Relaxed structures from a DFT study of a W vacancy in a stack of orthorhombic Hf0.5Zr0.5O2 between W(001) electrodes

They can include metastable forms and reference structures, such as a clean host or a free molecule. Learned potentials proposed many of the starting structures, and made any amorphous part.

A periodic cell (Hf30O120W77Zr30), relaxed in r2SCAN:
257
Lattice="11.3919 0 0 0.3881 11.6729 0 0.2704 -0.4301 26.0584" pbc="T T T"
W 10.26 6.871 0.035
W 9.527 11.405 0.049
W 10.917 2.357 0.078
W 4.027 3.267 0.089
W 8.351 4.187 0.052
W 8.736 1.96 1.423
W 10.611 4.654 1.435
W 9.866 9.119 1.429
W 2.862 9.994 1.439
W 7.297 10.916 1.431
W 11.324 0.144 1.456
W 4.285 1.064 1.545
W 1.768 2.857 1.461
W 6.208 3.75 1.467
W 3.654 5.502 1.516
W 8.044 6.459 1.462
W 1.051 7.358 1.468
W 5.492 8.275 1.5
W 2.136 0.594 3.1
W 6.542 1.502 3.06
W 10.964 2.412 3.088
W 3.979 3.305 3.126
W 8.404 4.21 3.102
W 1.404 5.081 3.059
W 5.854 6 3.077
W 10.242 6.898 3.086
W 3.273 7.768 3.071
W 7.683 8.677 3.091
W 0.694 9.568 3.101
W 5.087 10.464 3.065
W 9.515 11.361 3.079
W 11.346 0.154 4.604
W 4.35 1.043 4.608
W 8.752 1.967 4.57
W 1.795 2.842 4.601
W 6.191 3.749 4.614
W 10.593 4.663 4.602
W 3.629 5.545 4.649
W 1.056 7.327 4.619
W 5.486 8.227 4.644
W 9.896 9.126 4.628
W 2.899 10.018 4.598
W 7.306 10.915 4.551
W 8.049 6.45 4.677
W 6.569 1.524 6.212
W 10.969 2.418 6.186
W 8.367 4.17 6.242
W 1.383 5.033 6.196
W 5.834 5.962 6.208
W 3.265 7.793 6.218
W 0.763 9.588 6.238
W 5.088 10.445 6.2
W 9.522 11.362 6.165
W 2.143 0.583 6.274
W 3.992 3.312 6.255
W 10.28 6.913 6.274
W 7.713 8.703 6.255
W 7.309 10.959 7.484
W 4.356 1.072 7.613
W 8.952 1.977 7.65
W 11.173 0.121 7.713
W 1.795 2.826 7.66
W 10.511 4.651 7.712
W 1.111 7.258 7.664
W 2.987 9.982 7.706
W 6.098 3.844 7.767
W 3.542 5.567 7.834
W 5.514 8 7.797
W 10.153 9.343 7.852
Hf 8.042 6.396 8.023
O 9.93 1.025 9.3
O 1.992 6.206 9.286
O 4.516 6.812 9.251
O 7.545 11.481 9.34
O 4.418 0.911 9.621
O 0.991 2.368 9.566
O 11.163 4.637 9.592
O 6.043 3.402 9.75
O 3.159 10.246 9.693
Hf 2.385 0.653 9.823
O 9.626 9.635 9.78
Hf 7.607 9.643 10.225
Hf 6.305 1.419 10.294
Hf 10.239 2.892 10.334
Hf 1.763 4.252 10.29
Hf 4.241 8.632 10.315
Hf 5.48 5.259 10.476
Hf 10.963 11.137 10.542
Hf 0.845 7.478 10.555
O 3.57 4.635 11.27
O 1.037 -0.048 11.352
O 7.897 2.178 11.418
O 5.836 9.276 11.35
O 11.757 9.296 11.368
O 2.604 2.121 11.452
O 9.367 4.317 11.524
O 10.511 6.985 11.458
O 7.165 5.917 11.631
O 2.585 8.151 11.598
O 7.35 11.298 11.623
O 4.798 6.956 11.677
O 10.357 1.353 11.819
O 1.365 5.864 11.815
O 0.418 3.536 11.861
O 8.182 8.556 11.955
O 5.25 1.368 12.126
O 3.766 10.747 12.18
O 9.882 10.686 12.25
O 5.727 4.034 12.267
Zr 0.903 1.678 12.698
Zr 4.084 2.92 12.721
Zr 7.699 4.006 12.697
Zr 10.845 5.286 12.672
Zr 6.535 7.541 12.736
Zr 10.073 8.67 12.712
Zr 2.012 9.978 12.701
Zr 8.441 0.656 12.803
Zr 3.211 6.302 12.799
Zr 5.637 11.019 12.819
O 0.966 -0.065 13.955
O 2.547 2.094 14.021
O 7.898 2.339 14.032
O 9.431 4.486 14.028
O 3.382 4.602 13.972
O 10.285 6.95 13.978
O 0.483 9.076 13.983
O 5.846 9.272 13.998
O 7.023 -0.194 14.119
O 4.96 6.745 14.117
O 2.511 7.321 14.448
O 11.499 2.627 14.475
O 0.744 5.268 14.495
O 7.645 7.568 14.525
O 9.69 0.607 14.578
O 7.025 4.97 14.56
O 9.45 9.551 14.619
O 3.12 9.878 14.613
O 4.584 0.249 14.652
O 5.164 2.908 14.674
Hf 11.139 10.671 15.24
Hf 2.664 0.221 15.303
Hf 9.629 2.596 15.291
Hf 1.801 3.68 15.28
Hf 5.125 4.907 15.306
Hf 8.706 6.015 15.304
Hf 0.6 7.259 15.263
Hf 4.241 8.343 15.327
Hf 7.538 9.603 15.293
Hf 6.273 1.368 15.354
O 0.881 -0.258 16.537
O 2.439 1.913 16.548
O 3.331 4.431 16.538
O 10.267 6.755 16.486
O 7.82 2.114 16.584
O 9.347 4.271 16.558
O 4.88 6.59 16.643
O 11.8 8.926 16.605
O 5.762 9.096 16.556
O 7.294 11.254 16.584
O 10.277 1.676 17.045
O 0.681 3.661 17.037
O 1.314 6.326 17.039
O 10.035 10.692 17
O 5.182 1.354 17.14
O 5.788 4.02 17.134
O 7.62 6.019 17.132
O 3.108 8.34 17.085
O 8.193 8.652 17.051
O 3.694 10.999 17.112
Zr 8.591 0.536 17.804
Zr 0.77 1.591 17.841
Zr 10.972 5.196 17.759
Zr 10.055 8.699 17.818
Zr 5.595 11.005 17.84
Zr 4.066 2.892 17.855
Zr 7.672 3.981 17.87
Zr 3.167 6.335 17.877
Zr 6.499 7.558 17.863
Zr 2.01 9.874 17.876
O 10.397 6.971 18.972
O 7.034 -0.168 19.087
O 1.113 -0.054 19.13
O 2.552 2.166 19.104
O 9.509 4.453 19.124
O 3.504 4.652 19.104
O 5.908 9.335 19.124
O 7.957 2.312 19.176
O 5.064 6.852 19.266
O 0.552 9.155 19.335
O 9.776 0.607 19.494
O 0.836 5.262 19.536
O 9.455 9.771 19.472
O 4.655 0.306 19.636
O 11.504 2.614 19.579
O 7.816 7.668 19.572
O 3.312 9.84 19.618
O 5.242 2.906 19.709
O 7.06 4.956 19.692
O 2.634 7.298 19.672
Hf 0.654 7.221 20.235
Hf 7.585 9.678 20.235
Hf 1.787 3.64 20.343
Hf 8.828 6.087 20.311
Hf 2.804 0.063 20.427
Hf 6.419 1.343 20.41
Hf 9.632 2.56 20.398
Hf 5.128 4.998 20.366
Hf 11.137 10.768 20.528
Hf 4.341 8.363 20.592
O 10.402 6.696 21.442
O 2.539 1.828 21.64
O 7.562 11.189 21.592
O 9.468 4.314 21.727
O 3.277 4.447 21.652
O 6.189 8.933 21.721
O 1.475 11.215 21.694
O 7.94 2.204 21.778
O 10.303 1.037 21.867
O 4.867 6.521 21.89
O 10.486 9.549 21.926
O 0.584 3.432 22.04
O 5.784 3.913 22.035
O 7.693 6.263 22.03
O 1.316 6.453 22
O 5.278 1.201 22.128
O 4.112 10.803 22.096
O 3.127 8.288 22.275
Zr 4.161 2.788 22.546
Zr 0.794 1.346 22.749
Zr 7.611 4.296 22.717
Zr 11.191 5.305 22.769
Zr 3.068 6.3 23.018
Zr 6.038 10.962 22.963
Zr 6.436 7.417 23.332
Zr 8.897 1.217 23.496
Zr 2.883 9.893 23.608
Zr 10.242 8.915 23.865
O 6.98 0.625 24.032
O 1.538 5.046 23.999
O 8.088 8.45 23.973
O 0.964 9.201 24.029
O 1.96 0.302 24.106
O 6.617 5.433 24.138
O 10.416 6.642 24.118
O 5.223 9.373 24.113
O 9.804 10.983 24.102
O 10.867 1.874 24.212
O 8.513 3.246 24.207
O 3.844 3.304 24.349
W 6.501 0.785 25.92
W 1.806 4.995 25.901
W 5.215 10.185 25.931
W 2.475 0.066 26.032
W 6.042 5.802 25.966
W 3.674 7.088 25.988
W 7.883 8.241 26.035
W 0.994 9.172 26.043

A periodic cell (Hf30O120W77Zr30), relaxed in r2SCAN:
257
Lattice="11.3919 0 0 0.3881 11.6729 0 0.2704 -0.4301 26.0584" pbc="T T T"
W 7.578 8.611 0.002
W 0.655 9.544 0.003
W 10.849 2.308 0.092
W 3.943 3.219 0.107
W 8.29 4.116 0.078
W 10.189 6.836 0.055
W 9.465 11.349 0.067
W 10.544 4.598 1.45
W 2.801 9.945 1.442
W 11.253 0.08 1.466
W 4.224 1.012 1.539
W 8.668 1.897 1.453
W 1.695 2.796 1.47
W 6.13 3.684 1.478
W 3.579 5.448 1.515
W 7.974 6.389 1.48
W 0.978 7.301 1.484
W 5.426 8.219 1.506
W 9.802 9.056 1.458
W 7.237 10.856 1.458
W 2.063 0.538 3.107
W 6.473 1.436 3.07
W 10.889 2.346 3.103
W 3.906 3.244 3.14
W 8.327 4.137 3.119
W 1.334 5.02 3.079
W 5.777 5.94 3.085
W 10.164 6.824 3.125
W 3.197 7.717 3.076
W 7.608 8.614 3.119
W 0.612 9.505 3.131
W 5.015 10.41 3.071
W 9.444 11.283 3.108
W 11.269 0.08 4.613
W 4.277 0.987 4.611
W 8.681 1.884 4.609
W 1.717 2.784 4.61
W 6.12 3.683 4.621
W 10.513 4.584 4.632
W 0.961 7.256 4.643
W 5.408 8.16 4.64
W 2.82 9.967 4.608
W 7.239 10.839 4.585
W 3.563 5.49 4.65
W 7.951 6.364 4.677
W 9.809 9.026 4.663
W 6.495 1.452 6.211
W 10.895 2.331 6.189
W 8.274 4.123 6.247
W 1.329 4.977 6.218
W 5.767 5.879 6.228
W 3.168 7.73 6.197
W 5.014 10.401 6.193
W 9.45 11.257 6.21
W 2.082 0.537 6.283
W 3.915 3.275 6.272
W 7.628 8.574 6.299
W 0.645 9.511 6.301
W 10.129 6.771 6.353
W 7.238 10.793 7.542
W 4.325 1.044 7.619
W 11.199 0.109 7.677
W 8.878 1.929 7.722
W 1.705 2.794 7.683
W 6.093 3.64 7.687
W 10.421 4.422 7.707
W 0.938 7.194 7.689
W 5.284 8.104 7.683
W 2.929 9.964 7.728
W 3.495 5.576 7.809
W 9.974 9.122 7.835
O 4.541 7 9.248
O 7.328 -0.083 9.286
O 9.928 1.036 9.312
O 2.01 6.16 9.289
O 4.451 0.885 9.642
Hf 2.359 0.738 9.741
O 0.863 2.422 9.665
O 5.992 3.442 9.695
O 11.062 4.741 9.722
Hf 9.271 6.026 9.733
O 3.117 10.319 9.699
O 9.713 9.61 9.813
Hf 6.351 1.485 10.171
Hf 5.479 5.362 10.238
O 7.342 6.137 10.222
Hf 1.766 4.245 10.27
Hf 4.303 8.824 10.33
Hf 7.739 9.782 10.255
Hf 10.219 2.863 10.352
Hf 0.966 7.516 10.524
Hf 11.057 11.131 10.466
O 3.582 4.717 11.293
O 10.49 6.973 11.264
O 1.112 -0.015 11.368
O 8.009 2.247 11.394
O 2.634 2.262 11.412
O 9.243 4.596 11.445
O 0.441 9.302 11.396
O 5.97 9.344 11.354
O 2.714 8.174 11.58
O 7.383 11.414 11.583
O 5.011 6.963 11.667
O 10.414 1.345 11.836
O 0.346 3.576 11.921
O 1.396 5.948 11.869
O 8.247 8.414 11.935
O 5.334 1.533 12.097
O 3.883 10.645 12.13
O 5.899 4.355 12.151
O 9.846 10.685 12.158
Zr 0.977 1.727 12.675
Zr 4.16 3.079 12.651
Zr 10.93 5.32 12.708
Zr 10.123 8.731 12.686
Zr 2.072 10.021 12.7
Zr 8.525 0.686 12.774
Zr 7.734 3.921 12.755
Zr 3.327 6.369 12.751
Zr 6.496 7.8 12.831
Zr 5.686 11.18 12.781
O 1.06 -0.008 13.945
O 10.352 6.998 13.907
O 2.643 2.197 13.965
O 7.982 2.355 14.043
O 9.494 4.483 13.999
O 3.478 4.695 13.976
O 0.53 9.138 13.982
O 5.925 9.386 13.977
O 7.075 -0.122 14.108
O 5.001 6.871 14.143
O 2.543 7.361 14.425
O 9.765 0.629 14.543
O 11.583 2.626 14.495
O 7.073 5.067 14.47
O 0.77 5.292 14.497
O 7.696 7.643 14.544
O 4.619 0.337 14.596
O 5.306 3.004 14.556
O 9.494 9.603 14.557
O 3.175 9.931 14.594
Hf 11.198 10.71 15.244
Hf 2.715 0.277 15.304
Hf 9.727 2.604 15.314
Hf 1.864 3.72 15.275
Hf 5.176 4.974 15.317
Hf 8.738 6.052 15.286
Hf 0.66 7.302 15.257
Hf 7.616 9.669 15.327
Hf 6.312 1.426 15.355
Hf 4.227 8.403 15.38
O 10.303 6.79 16.448
O 0.92 -0.218 16.532
O 2.476 1.953 16.526
O 9.372 4.306 16.532
O 3.388 4.449 16.529
O 5.804 9.119 16.541
O 7.871 2.126 16.582
O 11.833 8.964 16.605
O 7.311 11.298 16.592
O 4.896 6.622 16.674
O 0.697 3.696 17.001
O 1.351 6.352 17.013
O 10.038 10.718 16.954
O 5.186 1.392 17.093
O 10.318 1.687 17.051
O 5.85 4.024 17.069
O 7.634 6.053 17.074
O 3.11 8.373 17.091
O 8.233 8.683 17.053
O 3.739 11.004 17.066
Zr 10.997 5.23 17.743
Zr 8.622 0.551 17.831
Zr 0.821 1.632 17.848
Zr 10.092 8.729 17.823
Zr 5.616 11.038 17.849
Zr 4.108 2.932 17.875
Zr 7.715 4 17.865
Zr 3.182 6.371 17.91
Zr 6.524 7.586 17.877
Zr 2.025 9.925 17.899
O 10.429 7.001 18.957
O 7.045 -0.119 19.106
O 1.215 -0.004 19.106
O 2.549 2.291 19.073
O 9.528 4.498 19.108
O 3.58 4.71 19.1
O 5.961 9.379 19.111
O 7.998 2.345 19.183
O 5.085 6.919 19.3
O 0.561 9.194 19.351
O 9.451 9.82 19.43
O 9.811 0.62 19.496
O 0.87 5.29 19.497
O 4.635 0.352 19.601
O 11.501 2.649 19.554
O 7.057 5.001 19.624
O 7.85 7.688 19.57
O 3.347 9.838 19.596
O 5.285 2.928 19.684
O 2.631 7.325 19.678
Hf 8.828 6.094 20.325
Hf 0.658 7.237 20.251
Hf 7.605 9.69 20.254
Hf 6.436 1.366 20.432
Hf 9.661 2.561 20.424
Hf 1.77 3.675 20.364
Hf 5.161 5.04 20.384
Hf 2.834 0.03 20.477
Hf 11.095 10.755 20.595
Hf 4.335 8.39 20.658
O 10.404 6.692 21.438
O 2.522 1.813 21.629
O 3.282 4.433 21.646
O 7.56 11.19 21.613
O 9.448 4.314 21.724
O 6.197 8.918 21.724
O 1.453 11.207 21.673
O 7.935 2.19 21.784
O 10.289 1.013 21.875
O 4.846 6.519 21.916
O 10.398 9.537 21.927
O 0.542 3.401 22.025
O 5.799 3.887 22.018
O 7.65 6.234 22.011
O 1.314 6.379 21.976
O 5.233 1.155 22.102
O 4.103 10.703 22.084
O 3.071 8.25 22.284
Zr 4.156 2.773 22.526
Zr 7.607 4.283 22.747
Zr 0.785 1.315 22.764
Zr 11.172 5.291 22.787
Zr 6.026 10.93 22.986
Zr 3.044 6.274 23.058
Zr 6.398 7.393 23.368
Zr 8.869 1.176 23.514
Zr 2.851 9.812 23.677
O 6.934 0.621 24.041
O 1.511 5.011 24.007
O 8.051 8.402 24.001
Zr 10.192 8.884 23.953
O 0.921 9.155 24.034
O 1.933 0.231 24.1
O 6.599 5.411 24.15
O 10.355 6.578 24.124
O 5.211 9.324 24.112
O 9.756 10.956 24.108
O 10.846 1.83 24.219
O 8.505 3.211 24.22
O 3.821 3.204 24.334
W 6.473 0.716 25.941
W 1.747 4.951 25.924
W 5.176 10.127 25.946
W 2.412 0.022 26.045
W 5.983 5.746 25.987
W 3.617 7.063 25.993
